Relaxed surfaces of MgPd2Sn2 (P-3m1)

Miller indices refer to the conventional cell with roughly a = 4.6 Å, c = 5.3 Å. A slab's termination, or an adsorbate's site, needn't be the most stable one. Unless it was free, the lattice is the bulk crystal's, which may come from another functional.

A (0001) slab (3 Mg, 6 Pd and 6 Sn atoms), relaxed in r2SCAN:
15
Lattice="4.5955 0 0 -2.2978 3.9798 0 0 0 28.7414" pbc="T T F"
Sn 0 2.653 7.112
Pd 2.298 1.327 8.071
Mg 0 0 8.774
Pd 0 2.653 9.85
Sn 2.298 1.327 10.716
Sn 0 2.653 12.548
Pd 2.298 1.327 13.489
Mg 0 0 14.371
Pd 0 2.653 15.253
Sn 2.298 1.327 16.194
Sn 0 2.653 18.026
Pd 2.298 1.327 18.891
Mg 0 0 19.968
Pd 0 2.653 20.671
Sn 2.298 1.327 21.629

A (11-20) slab (6 Mg, 12 Pd and 12 Sn atoms), relaxed in r2SCAN:
30
Lattice="5.3836 0 0 0 7.9597 0 0 0 25.8088" pbc="T T F"
Sn 3.536 1.331 7.004
Sn 1.848 6.629 7.004
Mg 0 3.98 7.195
Pd 0.827 1.293 7.321
Pd 4.557 6.667 7.321
Sn 1.861 2.63 9.421
Sn 3.523 5.329 9.421
Mg 0 0 9.462
Pd 4.542 2.682 9.518
Pd 0.842 5.278 9.518
Pd 0.857 1.311 11.767
Sn 3.552 1.336 11.757
Mg 0 3.98 11.754
Sn 1.832 6.624 11.757
Pd 4.527 6.649 11.767
Pd 4.527 2.669 14.042
Pd 0.857 5.291 14.042
Mg 0 0 14.055
Sn 1.832 2.644 14.052
Sn 3.552 5.316 14.052
Pd 0.842 1.298 16.291
Mg 0 3.98 16.346
Pd 4.542 6.662 16.291
Sn 3.523 1.35 16.387
Sn 1.861 6.61 16.387
Pd 4.557 2.687 18.488
Pd 0.827 5.273 18.488
Mg 0 0 18.613
Sn 1.848 2.649 18.805
Sn 3.536 5.31 18.805

A (01-11) slab (5 Mg, 10 Pd and 10 Sn atoms), relaxed in r2SCAN:
25
Lattice="4.5955 0 0 -2.2978 6.695 0 0 0 29.2161" pbc="T T F"
Sn 2.298 3.763 7.224
Pd 0 5.274 7.859
Mg 0 0.085 8.104
Pd 2.298 1.523 8.775
Sn 0 3.013 9.207
Sn 0 6.072 10.377
Pd 0 0.929 10.92
Mg 2.298 2.423 11.349
Pd 0 3.864 11.956
Sn 2.298 5.424 12.448
Sn 0 1.695 13.571
Pd 2.298 3.261 14.036
Mg 0 4.732 14.608
Pd 2.298 6.202 15.18
Sn 2.298 1.073 15.646
Sn 2.298 4.039 16.768
Pd 0 5.599 17.26
Mg 0 0.346 17.867
Pd 2.298 1.839 18.296
Sn 0 3.392 18.839
Sn 0 6.45 20.009
Pd 0 1.246 20.441
Mg 2.298 2.683 21.112
Pd 0 4.189 21.357
Sn 2.298 5.701 21.992

A (01-12) slab (6 Mg, 12 Pd and 12 Sn atoms), relaxed in r2SCAN:
30
Lattice="4.5955 0 0 0 9.6094 0 0 0 25.5243" pbc="T T F"
Sn 2.298 0.016 7.032
Sn 2.298 3.151 7.13
Mg 2.298 6.432 7.097
Pd 0 4.833 7.314
Pd 0 8.051 7.321
Mg 0 0.102 9.332
Sn 0 3.198 9.362
Sn 0 6.475 9.422
Pd 2.298 8.122 9.416
Pd 2.298 1.625 9.482
Mg 2.298 3.325 11.621
Sn 2.298 6.517 11.595
Sn 2.298 0.107 11.674
Pd 0 1.744 11.657
Pd 0 4.848 11.663
Sn 0 0.173 13.85
Sn 0 3.373 13.929
Pd 2.298 5.042 13.861
Mg 0 6.565 13.903
Pd 2.298 8.146 13.867
Pd 0 8.265 16.042
Pd 0 1.768 16.108
Sn 2.298 3.415 16.102
Mg 2.298 0.179 16.192
Sn 2.298 6.691 16.163
Pd 2.298 1.839 18.203
Pd 2.298 5.057 18.21
Mg 0 3.458 18.427
Sn 0 6.739 18.394
Sn 0 0.264 18.492
